Relaxed structures from a DFT study of W on Se's site in free-standing monolayer WSe2 (2H) under 2% biaxial compression

They can include metastable forms and reference structures, such as a clean host or a free molecule. Learned potentials proposed many of the starting structures, and made any amorphous part.

A slab (Se71W37, charge +2), relaxed in r2SCAN+rVV10:
108
Lattice="19.3992 0 0 -9.6996 16.8002 0 0 0 19" pbc="T T F"
Se 0 1.88 7.659
Se 3.314 1.805 7.77
Se 16.086 1.805 7.769
Se -1.616 4.745 7.796
Se 1.617 4.744 7.797
Se 6.488 1.863 7.898
Se 9.7 1.865 7.917
Se 12.912 1.863 7.898
Se 4.863 4.681 7.888
Se 8.091 4.676 7.922
Se 11.309 4.676 7.922
Se 14.537 4.681 7.888
Se -3.247 7.477 7.933
Se 0 7.505 7.917
Se 3.248 7.477 7.932
Se 6.474 7.483 7.941
Se 9.7 7.483 7.947
Se 12.926 7.483 7.941
Se -1.622 10.267 7.949
Se 1.623 10.267 7.949
Se -6.48 13.069 7.946
Se -3.232 13.05 7.942
Se 0.001 13.053 7.943
Se 3.233 13.05 7.942
Se 6.481 13.069 7.946
Se 9.7 13.072 7.948
Se -4.824 15.831 7.896
Se 4.825 15.831 7.896
Se -8.109 15.878 7.907
Se -1.607 15.851 7.92
Se 1.608 15.851 7.92
Se 8.111 15.878 7.907
Se -4.86 10.272 7.956
Se 4.861 10.272 7.956
Se 8.089 10.278 7.96
Se 11.312 10.278 7.961
W 1.641 2.799 9.361
W 17.759 2.799 9.36
W -6.463 16.794 9.542
W 6.464 16.794 9.543
W 9.7 -0.001 9.611
W 0 0.191 9.575
W 4.829 2.798 9.551
W 8.083 2.802 9.605
W 11.317 2.802 9.605
W 14.571 2.798 9.551
W 0 5.594 9.553
W 3.221 5.564 9.573
W 6.465 5.598 9.609
W 9.7 5.605 9.623
W 12.936 5.599 9.609
W 16.18 5.563 9.573
W -1.617 8.386 9.626
W 1.618 8.385 9.626
W 4.854 8.396 9.638
W 8.084 8.405 9.644
W 11.316 8.405 9.644
W 14.546 8.396 9.638
W -6.472 11.211 9.649
W -3.237 11.193 9.643
W 0 11.19 9.639
W 3.238 11.193 9.643
W 6.474 11.211 9.649
W -8.097 14.032 9.625
W -4.853 14 9.622
W -1.617 13.996 9.626
W 1.618 13.996 9.626
W 4.853 14 9.622
W 8.098 14.032 9.625
W -3.233 16.798 9.593
W 3.234 16.798 9.593
W 9.7 11.216 9.652
Se 3.154 1.857 11.198
Se 16.246 1.857 11.198
W 0 2.397 11.173
Se 6.435 1.872 11.269
Se 9.7 1.868 11.297
Se 12.965 1.872 11.27
Se -1.56 4.581 11.277
Se 1.561 4.582 11.277
Se 4.837 4.639 11.269
Se 14.563 4.639 11.269
Se 8.078 4.66 11.303
Se 11.322 4.66 11.303
Se -3.226 7.418 11.301
Se 0 7.434 11.298
Se 3.227 7.418 11.301
Se 6.465 7.451 11.323
Se 9.7 7.461 11.329
Se 12.935 7.451 11.323
Se -4.853 10.263 11.334
Se -1.618 10.25 11.327
Se 1.619 10.25 11.327
Se 4.854 10.263 11.334
Se 8.085 10.274 11.341
Se 11.315 10.274 11.341
Se -6.478 13.101 11.323
Se -3.237 13.072 11.322
Se 0.001 13.067 11.321
Se 3.238 13.072 11.322
Se 6.479 13.101 11.323
Se 9.7 13.106 11.331
Se -4.863 15.888 11.277
Se -1.622 15.876 11.301
Se 1.623 15.876 11.301
Se 4.864 15.888 11.277
Se -8.106 15.974 11.267
Se 8.108 15.974 11.267

A slab (Se71W37, charge +2), relaxed in r2SCAN+rVV10:
108
Lattice="19.3992 0 0 -9.6996 16.8002 0 0 0 19" pbc="T T F"
Se 0 1.866 7.656
Se 3.281 1.837 7.844
Se 1.615 4.724 7.842
Se -8.034 15.838 7.843
Se 8.031 15.838 7.841
Se 16.127 1.843 7.856
Se 6.48 1.87 7.939
Se 12.923 1.871 7.941
Se -1.617 4.711 7.856
Se 4.86 4.67 7.924
Se 14.543 4.67 7.932
Se -3.243 7.472 7.941
Se -0.002 7.515 7.91
Se 3.243 7.476 7.934
Se -1.622 10.276 7.948
Se 1.619 10.277 7.946
Se -6.464 13.052 7.938
Se -3.227 13.057 7.949
Se 3.225 13.058 7.945
Se 6.462 13.052 7.933
Se 9.7 13.055 7.924
Se -4.806 15.841 7.912
Se 4.806 15.843 7.91
Se -1.606 15.865 7.949
Se 1.605 15.866 7.949
Se 9.701 1.871 7.957
Se 8.089 4.668 7.956
Se 11.314 4.668 7.958
Se 6.472 7.467 7.953
Se 9.701 7.464 7.961
Se 12.93 7.466 7.958
Se -4.853 10.262 7.957
Se 4.853 10.264 7.952
Se 8.084 10.26 7.953
Se 11.317 10.259 7.955
Se -0.001 13.067 7.953
W -0.001 0.063 9.453
W -1.542 2.756 9.479
W 1.56 2.767 9.454
W 6.465 0.001 9.627
W 9.699 0.003 9.646
W 12.934 0 9.627
W 4.824 2.796 9.599
W 8.079 2.801 9.645
W 11.322 2.801 9.646
W 14.574 2.796 9.606
W -3.218 5.579 9.606
W 0 5.614 9.553
W 3.22 5.582 9.596
W 6.461 5.596 9.637
W 12.94 5.595 9.643
W -1.617 8.398 9.626
W 1.617 8.398 9.622
W 4.85 8.394 9.64
W 8.084 8.398 9.649
W 14.55 8.393 9.646
W -3.237 11.197 9.645
W -0.001 11.198 9.641
W 3.236 11.197 9.641
W 6.47 11.201 9.64
W 9.7 11.205 9.637
W 12.929 11.202 9.644
W -8.093 14.022 9.599
W -4.853 14 9.626
W -1.619 14 9.643
W 1.617 14 9.641
W 4.851 13.999 9.622
W 8.091 14.019 9.596
W -6.454 16.792 9.552
W 6.453 16.792 9.553
W 9.7 5.599 9.652
W 11.316 8.398 9.652
W 0.038 1.841 11.194
Se 1.56 4.603 11.245
Se 8.109 15.946 11.245
Se 3.145 1.847 11.253
Se 16.253 1.843 11.255
Se 6.432 1.869 11.314
Se 9.699 1.869 11.336
Se 12.965 1.867 11.317
Se -1.553 4.602 11.255
Se 4.823 4.652 11.303
Se 8.074 4.665 11.337
Se 11.324 4.664 11.339
Se 14.576 4.65 11.311
Se -3.218 7.437 11.316
Se 0.002 7.446 11.295
Se 3.22 7.437 11.31
Se 6.46 7.46 11.334
Se 9.699 7.466 11.344
Se 12.938 7.46 11.339
Se -4.853 10.264 11.336
Se -1.617 10.257 11.33
Se 1.618 10.257 11.327
Se 4.853 10.264 11.331
Se 8.085 10.274 11.334
Se 11.312 10.274 11.336
Se -6.487 13.093 11.313
Se -3.242 13.07 11.33
Se 0 13.066 11.332
Se 3.242 13.069 11.327
Se 6.485 13.091 11.309
Se 9.698 13.095 11.302
Se -4.868 15.876 11.297
Se -1.624 15.871 11.33
Se 1.624 15.87 11.33
Se 4.868 15.874 11.295
Se -8.111 15.952 11.253

A slab (Se71W37, charge +2, net moment 2 μB), relaxed in r2SCAN+rVV10:
108
Lattice="19.3992 0 0 -9.6996 16.8002 0 0 0 19" pbc="T T F"
Se 0.014 1.858 7.668
Se 3.294 1.838 7.798
Se 1.612 4.736 7.797
Se -8.028 15.828 7.798
Se 8.02 15.835 7.796
Se 6.479 1.879 7.922
Se 9.708 1.872 7.945
Se 12.935 1.874 7.928
Se 16.184 1.886 7.882
Se -1.625 4.641 7.882
Se 4.864 4.671 7.9
Se 8.09 4.668 7.942
Se 11.318 4.67 7.949
Se 14.545 4.668 7.93
Se -3.238 7.46 7.928
Se -0.009 7.491 7.904
Se 3.24 7.474 7.92
Se 6.472 7.469 7.939
Se 12.931 7.463 7.948
Se -4.851 10.256 7.945
Se -1.623 10.269 7.933
Se 1.618 10.275 7.927
Se 4.853 10.264 7.937
Se 8.083 10.259 7.939
Se 11.318 10.259 7.941
Se -6.471 13.049 7.922
Se -3.228 13.056 7.931
Se 0.001 13.066 7.937
Se 3.226 13.061 7.927
Se 6.463 13.056 7.92
Se 9.703 13.052 7.899
Se -4.808 15.842 7.888
Se -1.605 15.867 7.931
Se 1.612 15.87 7.934
Se 4.824 15.862 7.904
Se 9.704 7.463 7.95
W 0.012 0.023 9.384
W 1.602 2.777 9.384
W 16.178 0.017 9.546
W -1.475 2.718 9.537
W -0.01 5.581 9.546
W -6.456 16.793 9.528
W 6.461 0.004 9.606
W 9.7 0.002 9.63
W 12.938 0.006 9.615
W 4.813 2.802 9.573
W 8.081 2.802 9.631
W 11.33 2.802 9.636
W 14.576 2.796 9.605
W -3.217 5.579 9.605
W 3.219 5.566 9.573
W 6.46 5.597 9.622
W 9.699 5.597 9.641
W 12.94 5.595 9.636
W -1.62 8.392 9.614
W 1.613 8.398 9.605
W 4.848 8.394 9.625
W 8.086 8.398 9.636
W 11.318 8.401 9.641
W 14.553 8.387 9.635
W -3.235 11.199 9.629
W -0.002 11.195 9.624
W 3.235 11.198 9.624
W 6.47 11.204 9.625
W 9.699 11.206 9.622
W 12.929 11.2 9.63
W -4.857 14.002 9.606
W -1.618 14.001 9.624
W 1.62 14.004 9.625
W 4.85 14.003 9.605
W 8.105 14.029 9.572
W 11.296 14.031 9.572
Se 1.549 4.57 11.213
Se 8.133 15.972 11.213
W 0.458 1.602 11.31
Se 3.127 1.832 11.268
Se 6.425 1.874 11.291
Se 9.702 1.867 11.321
Se 12.968 1.865 11.312
Se 16.275 1.862 11.25
Se -1.559 4.574 11.25
Se 14.578 4.65 11.308
Se 4.819 4.652 11.284
Se 8.071 4.664 11.324
Se 11.324 4.664 11.331
Se -3.215 7.437 11.312
Se 0.001 7.429 11.275
Se 3.214 7.426 11.287
Se 6.459 7.461 11.319
Se 9.7 7.466 11.332
Se 12.939 7.461 11.331
Se -4.85 10.264 11.321
Se -1.616 10.255 11.314
Se 1.617 10.255 11.311
Se 4.851 10.266 11.315
Se 8.084 10.276 11.319
Se 11.312 10.278 11.324
Se -6.494 13.098 11.29
Se -3.244 13.073 11.311
Se 0.001 13.066 11.313
Se 3.243 13.071 11.311
Se 6.492 13.103 11.287
Se 9.697 13.099 11.283
Se -4.867 15.876 11.275
Se -1.628 15.873 11.311
Se 1.627 15.871 11.315
Se 4.883 15.884 11.275
Se -8.107 15.975 11.268

A slab (Se71W37, net moment 2 μB), relaxed in r2SCAN+rVV10:
108
Lattice="19.3992 0 0 -9.6996 16.8002 0 0 0 19" pbc="T T F"
Se -0.005 1.867 7.682
Se 3.286 1.844 7.794
Se 16.15 1.872 7.834
Se -1.632 4.679 7.831
Se 1.606 4.706 7.805
Se -8.043 15.83 7.798
Se 8.05 15.859 7.814
Se 6.485 1.871 7.887
Se 9.703 1.87 7.91
Se 12.925 1.869 7.895
Se 4.847 4.672 7.892
Se 8.078 4.672 7.918
Se 11.305 4.671 7.914
Se 14.532 4.675 7.882
Se -3.24 7.473 7.891
Se -0.001 7.492 7.876
Se 3.237 7.462 7.917
Se 6.461 7.47 7.93
Se 9.689 7.47 7.928
Se 12.922 7.471 7.912
Se -4.851 10.261 7.907
Se -1.612 10.269 7.904
Se 1.626 10.268 7.917
Se 4.854 10.265 7.935
Se 8.075 10.267 7.93
Se 11.308 10.265 7.916
Se -6.461 13.046 7.884
Se -3.217 13.052 7.895
Se 0.012 13.061 7.911
Se 3.239 13.06 7.919
Se 6.473 13.067 7.92
Se 9.691 13.063 7.893
Se -4.806 15.84 7.854
Se -1.596 15.861 7.896
Se 1.619 15.863 7.908
Se 4.833 15.857 7.883
W 0.025 0.054 9.423
W 1.58 2.756 9.411
W 16.164 0.019 9.533
W -1.55 2.765 9.484
W -0.02 5.598 9.527
W -6.451 16.787 9.499
W 9.704 0 9.596
W 12.939 0.004 9.587
W 4.837 2.789 9.552
W 8.08 2.798 9.597
W 11.32 2.8 9.598
W 14.561 2.807 9.56
W 3.201 5.563 9.572
W 6.453 5.594 9.605
W 9.693 5.6 9.611
W 12.93 5.6 9.594
W 16.164 5.589 9.557
W -4.849 8.396 9.595
W -1.618 8.394 9.582
W 1.61 8.39 9.594
W 4.842 8.392 9.62
W 8.077 8.402 9.621
W 11.312 8.403 9.61
W -6.466 11.202 9.595
W -3.231 11.196 9.593
W 0.003 11.195 9.601
W 3.235 11.199 9.616
W 6.469 11.21 9.621
W 9.697 11.211 9.604
W -8.08 14.009 9.551
W -4.844 13.993 9.567
W -1.612 13.997 9.591
W 1.623 14 9.603
W 4.856 14.011 9.598
W 8.101 14.045 9.575
W -3.226 16.797 9.568
Se 3.148 1.833 11.194
Se 16.25 1.881 11.216
Se -1.588 4.593 11.212
Se 1.517 4.553 11.216
Se -8.096 15.944 11.195
Se -4.861 15.871 11.233
Se 8.137 16.003 11.224
W 0.187 1.788 11.318
Se 6.438 1.859 11.262
Se 9.701 1.866 11.286
Se 12.963 1.873 11.271
Se 4.815 4.637 11.265
Se 8.071 4.658 11.294
Se 11.321 4.664 11.291
Se 14.566 4.658 11.263
Se -3.224 7.439 11.268
Se -0.011 7.433 11.26
Se 3.206 7.421 11.282
Se 6.456 7.455 11.305
Se 9.699 7.466 11.304
Se 12.937 7.463 11.289
Se -4.849 10.265 11.283
Se -1.619 10.255 11.282
Se 1.613 10.253 11.293
Se 4.849 10.267 11.307
Se 8.087 10.279 11.306
Se 11.318 10.278 11.292
Se -6.473 13.09 11.261
Se -3.237 13.068 11.274
Se 0 13.066 11.287
Se 3.243 13.076 11.295
Se 6.493 13.111 11.285
Se 9.709 13.106 11.266
Se -1.621 15.868 11.275
Se 1.627 15.874 11.285
Se 4.877 15.893 11.264

A slab (Se71W37), relaxed in r2SCAN+rVV10:
108
Lattice="19.3992 0 0 -9.6996 16.8002 0 0 0 19" pbc="T T F"
Se -0.094 1.805 7.442
Se 3.415 1.776 7.508
Se 16.087 1.825 7.707
Se 1.613 4.821 7.702
Se -8.115 15.827 7.697
Se 6.487 1.886 7.809
Se 9.697 1.869 7.849
Se 12.908 1.862 7.831
Se -1.555 4.714 7.826
Se 4.844 4.717 7.813
Se 14.57 4.678 7.839
Se -6.464 13.035 7.81
Se -3.219 13.037 7.842
Se 9.685 13.04 7.813
Se 6.465 13.062 7.839
Se -4.807 15.814 7.75
Se 4.82 15.839 7.804
Se -1.603 15.856 7.826
Se 1.604 15.856 7.844
Se 8.084 15.851 7.774
Se 8.091 4.675 7.853
Se 11.323 4.67 7.865
Se -3.217 7.442 7.888
Se 0.007 7.479 7.897
Se 3.24 7.493 7.884
Se 6.473 7.479 7.863
Se 9.708 7.467 7.872
Se 12.947 7.462 7.876
Se -4.839 10.242 7.871
Se -1.609 10.255 7.882
Se 1.618 10.266 7.883
Se 4.854 10.279 7.869
Se 8.083 10.261 7.864
Se 11.321 10.251 7.861
Se 0.002 13.053 7.863
Se 3.225 13.056 7.859
W 1.605 2.729 8.953
W 17.827 2.717 9.327
W -6.497 16.782 9.339
W 16.163 -0.001 9.443
W 0.02 0.135 9.37
W 4.779 2.819 9.422
W 9.691 0 9.532
W 8.074 2.803 9.531
W 11.314 2.794 9.541
W 14.563 2.792 9.485
W -3.196 5.543 9.539
W 3.211 5.586 9.539
W 6.462 5.597 9.535
W -6.464 11.199 9.539
W 9.704 11.205 9.538
W -4.857 13.996 9.491
W -1.623 14.001 9.534
W 1.614 14.001 9.546
W 4.854 14.004 9.526
W 8.097 14.021 9.498
W 11.303 14.01 9.461
W -3.252 16.798 9.475
W 3.233 16.793 9.515
W 0.084 5.618 9.6
W 9.703 5.598 9.555
W 12.953 5.588 9.551
W -4.837 8.383 9.57
W -1.606 8.395 9.578
W 1.618 8.408 9.582
W 4.864 8.417 9.558
W 8.089 8.4 9.559
W 11.325 8.395 9.562
W -3.233 11.194 9.557
W 0.001 11.201 9.569
W 3.239 11.206 9.563
W 6.476 11.216 9.55
Se 2.966 1.883 10.961
W 0.411 2.753 10.96
Se 6.373 1.872 11.15
Se 16.26 1.853 11.102
Se -4.922 15.909 11.12
Se -8.124 15.963 11.074
Se 8.159 15.992 11.114
Se 9.683 1.862 11.225
Se 12.964 1.858 11.202
Se -1.518 4.546 11.235
Se 4.825 4.622 11.185
Se 14.578 4.618 11.218
Se 8.07 4.655 11.231
Se 11.325 4.654 11.236
Se -3.215 7.411 11.247
Se 3.261 7.465 11.237
Se 6.47 7.454 11.242
Se 9.704 7.463 11.249
Se -4.854 10.268 11.244
Se 4.867 10.285 11.249
Se 8.093 10.281 11.239
Se 11.32 10.279 11.236
Se -6.489 13.108 11.186
Se -3.259 13.089 11.216
Se -0.01 13.085 11.239
Se 3.245 13.087 11.235
Se 6.495 13.112 11.216
Se 9.712 13.111 11.192
Se -1.655 15.885 11.204
Se 1.617 15.878 11.221
Se 4.884 15.888 11.186
Se 12.942 7.449 11.251
Se -0.003 7.488 11.276
Se -1.622 10.274 11.26
Se 1.626 10.281 11.264
Se 1.654 4.896 11.558

A slab (Se71W37, net moment 4 μB), relaxed in r2SCAN+rVV10:
108
Lattice="19.3992 0 0 -9.6996 16.8002 0 0 0 19" pbc="T T F"
Se 3.291 1.839 7.699
Se 0.012 1.871 7.654
Se 16.148 1.861 7.741
Se 1.624 4.726 7.699
Se 8.072 15.85 7.741
Se 6.48 1.867 7.808
Se 9.703 1.865 7.825
Se 12.927 1.866 7.811
Se -1.625 4.654 7.762
Se 4.866 4.673 7.786
Se 8.093 4.666 7.824
Se 11.317 4.666 7.828
Se 14.545 4.666 7.809
Se -3.239 7.463 7.812
Se -0.007 7.483 7.792
Se 3.243 7.474 7.809
Se 6.474 7.471 7.824
Se 9.704 7.466 7.835
Se 12.932 7.465 7.833
Se -4.853 10.262 7.833
Se -1.621 10.267 7.822
Se 1.616 10.268 7.818
Se 4.853 10.266 7.825
Se 8.085 10.264 7.829
Se 11.317 10.263 7.833
Se -6.469 13.059 7.812
Se -3.233 13.058 7.822
Se -0.003 13.062 7.824
Se 3.228 13.059 7.817
Se 6.466 13.058 7.811
Se 9.7 13.059 7.809
Se -4.837 15.848 7.792
Se -8.096 15.862 7.762
Se -1.613 15.861 7.817
Se 1.61 15.861 7.817
Se 4.834 15.854 7.795
W 1.645 2.813 9.32
W 3.226 0.011 9.441
W 16.183 0.007 9.449
W 19.353 0.066 9.4
W 17.818 2.722 9.4
W 0.008 5.584 9.441
W 4.833 2.803 9.465
W 8.083 2.798 9.51
W 11.322 2.797 9.513
W 14.571 2.787 9.482
W -3.223 5.584 9.484
W 3.23 5.58 9.465
W 6.466 5.597 9.503
W 9.702 5.597 9.521
W 12.938 5.593 9.514
W -4.844 8.391 9.518
W -1.62 8.389 9.5
W 1.613 8.391 9.495
W 4.85 8.397 9.51
W 8.084 8.4 9.521
W 11.319 8.399 9.525
W -6.469 11.206 9.518
W -3.235 11.196 9.516
W -0.001 11.194 9.511
W 3.232 11.196 9.511
W 6.469 11.203 9.514
W 9.698 11.204 9.514
W -8.089 14.013 9.484
W -4.858 13.998 9.5
W -1.62 13.998 9.511
W 1.617 13.997 9.509
W 4.851 13.997 9.496
W 8.085 14.021 9.482
W -3.24 16.797 9.494
W -0.001 16.797 9.51
W 3.233 16.798 9.496
Se 16.249 1.848 11.147
Se 3.152 1.857 11.137
Se -1.564 4.564 11.128
Se 1.57 4.597 11.138
Se 8.111 15.944 11.147
Se -8.143 15.96 11.128
Se 6.435 1.869 11.176
Se 9.7 1.863 11.2
Se 12.961 1.862 11.187
Se 14.575 4.647 11.183
Se 4.834 4.654 11.17
Se 8.076 4.661 11.201
Se 11.324 4.659 11.207
Se -3.217 7.434 11.193
Se -0.001 7.43 11.167
Se 3.222 7.434 11.177
Se 6.461 7.459 11.201
Se 9.7 7.464 11.212
Se 12.941 7.457 11.208
Se -4.85 10.263 11.206
Se -1.616 10.253 11.198
Se 1.616 10.251 11.195
Se 4.849 10.265 11.201
Se 8.083 10.273 11.207
Se 11.315 10.274 11.208
Se -6.484 13.093 11.193
Se -3.242 13.07 11.198
Se -0.001 13.063 11.199
Se 3.239 13.068 11.195
Se 6.479 13.089 11.187
Se 9.698 13.094 11.183
Se -4.88 15.88 11.167
Se -1.628 15.87 11.195
Se 1.623 15.867 11.195
Se 4.875 15.878 11.165
W 0.279 2.028 11.346

A slab (Se71W37, charge +1, net moment 1 μB), relaxed in r2SCAN+rVV10:
108
Lattice="19.3992 0 0 -9.6996 16.8002 0 0 0 19" pbc="T T F"
Se 0 1.878 7.671
Se 3.29 1.821 7.797
Se 16.109 1.821 7.796
Se -1.624 4.736 7.789
Se 1.625 4.735 7.789
Se 6.478 1.866 7.917
Se 9.7 1.867 7.937
Se 12.922 1.866 7.917
Se 4.86 4.671 7.9
Se 8.088 4.668 7.938
Se 11.312 4.668 7.938
Se 14.54 4.671 7.899
Se -3.25 7.472 7.919
Se 0.001 7.515 7.885
Se 3.251 7.472 7.92
Se 6.473 7.471 7.941
Se 9.7 7.47 7.95
Se 12.927 7.471 7.941
Se -4.859 10.269 7.944
Se -1.623 10.277 7.93
Se 1.625 10.277 7.93
Se 4.86 10.269 7.944
Se -6.476 13.067 7.932
Se -3.233 13.06 7.934
Se 0.001 13.066 7.937
Se 3.234 13.06 7.935
Se 6.477 13.067 7.933
Se 9.7 13.061 7.93
Se -4.832 15.843 7.901
Se 4.834 15.843 7.902
Se -8.106 15.871 7.884
Se -1.61 15.862 7.929
Se 1.611 15.862 7.929
Se 8.108 15.871 7.884
Se 8.086 10.267 7.95
Se 11.313 10.267 7.95
W -1.588 2.806 9.379
W 1.589 2.805 9.38
W 0.001 0.154 9.545
W 0 5.607 9.519
W -6.481 16.791 9.546
W 6.483 16.792 9.547
W 9.7 -0.001 9.623
W 4.817 2.796 9.569
W 8.077 2.799 9.623
W 11.323 2.799 9.623
W 14.583 2.797 9.569
W -3.214 5.567 9.569
W 3.214 5.567 9.569
W 6.459 5.595 9.619
W 9.7 5.599 9.634
W 12.941 5.595 9.619
W -1.617 8.394 9.602
W 1.618 8.394 9.602
W 4.851 8.395 9.628
W 8.083 8.399 9.64
W 11.317 8.399 9.64
W 14.549 8.395 9.628
W -6.472 11.208 9.635
W -3.237 11.198 9.628
W 0.001 11.196 9.623
W 3.238 11.198 9.629
W 6.473 11.208 9.635
W 9.7 11.207 9.637
W -4.855 14.001 9.615
W -1.619 13.999 9.624
W 1.62 13.999 9.624
W 4.857 14.001 9.615
W 8.101 14.024 9.607
W 11.299 14.024 9.607
W -3.24 16.798 9.604
W 3.241 16.798 9.604
Se 3.116 1.854 11.205
Se 16.286 1.855 11.205
Se 6.423 1.869 11.285
Se 9.7 1.866 11.312
Se 12.978 1.869 11.285
W -0.001 2.362 11.291
Se -1.534 4.591 11.257
Se 1.534 4.59 11.257
Se 4.82 4.643 11.277
Se 14.58 4.643 11.277
Se 8.073 4.661 11.315
Se 11.327 4.661 11.315
Se -3.217 7.425 11.286
Se 0 7.441 11.267
Se 3.218 7.425 11.286
Se 6.459 7.455 11.32
Se 9.7 7.463 11.329
Se 12.941 7.455 11.32
Se -4.851 10.265 11.32
Se -1.616 10.252 11.308
Se 1.618 10.252 11.308
Se 4.852 10.265 11.32
Se 8.084 10.273 11.328
Se 11.316 10.273 11.328
Se -6.484 13.097 11.308
Se -3.241 13.071 11.313
Se 0.001 13.065 11.312
Se 3.242 13.071 11.313
Se 6.485 13.097 11.309
Se 9.7 13.096 11.311
Se -4.879 15.883 11.277
Se -1.627 15.872 11.307
Se 1.628 15.872 11.307
Se 4.88 15.884 11.277
Se -8.13 15.959 11.254
Se 8.132 15.96 11.254

A slab (Se71W37, charge +1, net moment 3 μB), relaxed in r2SCAN+rVV10:
108
Lattice="19.3992 0 0 -9.6996 16.8002 0 0 0 19" pbc="T T F"
Se -0.001 1.872 7.669
Se 3.282 1.837 7.777
Se 16.118 1.837 7.77
Se -1.626 4.718 7.8
Se 1.625 4.708 7.809
Se -8.094 15.859 7.829
Se 8.097 15.859 7.829
Se 6.477 1.87 7.892
Se 9.702 1.868 7.907
Se 12.928 1.87 7.894
Se 4.858 4.672 7.877
Se 8.087 4.667 7.908
Se 11.31 4.666 7.906
Se 14.538 4.672 7.871
Se -3.247 7.479 7.882
Se 0.002 7.499 7.865
Se 3.247 7.471 7.891
Se 6.471 7.468 7.909
Se 9.698 7.466 7.914
Se 12.926 7.469 7.904
Se -4.856 10.27 7.902
Se -1.618 10.274 7.895
Se 1.623 10.271 7.899
Se 4.857 10.266 7.908
Se 8.084 10.262 7.908
Se 11.314 10.263 7.905
Se -6.468 13.06 7.882
Se -3.228 13.061 7.894
Se 0.003 13.067 7.9
Se 3.233 13.06 7.897
Se 6.47 13.059 7.886
Se 9.7 13.056 7.883
Se -4.829 15.847 7.864
Se 4.835 15.848 7.869
Se -1.607 15.864 7.893
Se 1.613 15.865 7.895
W -1.6 2.772 9.393
W 1.59 2.758 9.402
W 3.222 0.005 9.511
W 16.184 0.009 9.513
W 0.002 0.107 9.471
W 14.591 2.795 9.55
W -0.001 5.605 9.516
W 16.165 5.592 9.545
W 9.702 -0.001 9.591
W 4.817 2.794 9.551
W 8.08 2.799 9.595
W 11.323 2.8 9.595
W 3.228 5.584 9.554
W 6.462 5.594 9.591
W 9.7 5.599 9.602
W 12.936 5.595 9.586
W -4.85 8.4 9.589
W -1.618 8.395 9.573
W 1.619 8.392 9.577
W 4.849 8.396 9.596
W 8.083 8.399 9.603
W 11.316 8.4 9.601
W -6.472 11.208 9.591
W -3.235 11.2 9.588
W 0.001 11.198 9.588
W 3.237 11.199 9.593
W 6.473 11.207 9.595
W 9.7 11.204 9.591
W -8.087 14.019 9.555
W -4.855 13.997 9.572
W -1.617 14 9.587
W 1.622 14.001 9.589
W 4.86 13.997 9.575
W 8.09 14.018 9.557
W -3.235 16.796 9.571
W 3.24 16.797 9.574
Se 3.136 1.841 11.203
Se 16.276 1.844 11.211
Se -1.57 4.602 11.208
Se 1.552 4.589 11.219
Se -0.002 7.447 11.247
Se -4.88 15.878 11.239
Se 4.886 15.88 11.241
Se -8.132 15.955 11.199
Se 8.138 15.955 11.2
Se 6.43 1.863 11.259
Se 9.702 1.864 11.283
Se 12.976 1.867 11.259
W -0.012 2.294 11.331
Se 4.828 4.647 11.257
Se 8.076 4.661 11.287
Se 11.325 4.663 11.286
Se 14.571 4.652 11.251
Se -3.225 7.443 11.26
Se 3.222 7.438 11.266
Se 6.461 7.459 11.287
Se 9.701 7.466 11.293
Se 12.939 7.461 11.282
Se -4.853 10.27 11.279
Se -1.617 10.258 11.273
Se 1.618 10.257 11.275
Se 4.854 10.268 11.284
Se 8.086 10.275 11.288
Se 11.315 10.275 11.285
Se -6.483 13.094 11.265
Se -3.241 13.072 11.273
Se 0.001 13.067 11.277
Se 3.244 13.072 11.276
Se 6.487 13.094 11.268
Se 9.702 13.097 11.258
Se -1.624 15.869 11.275
Se 1.629 15.87 11.276
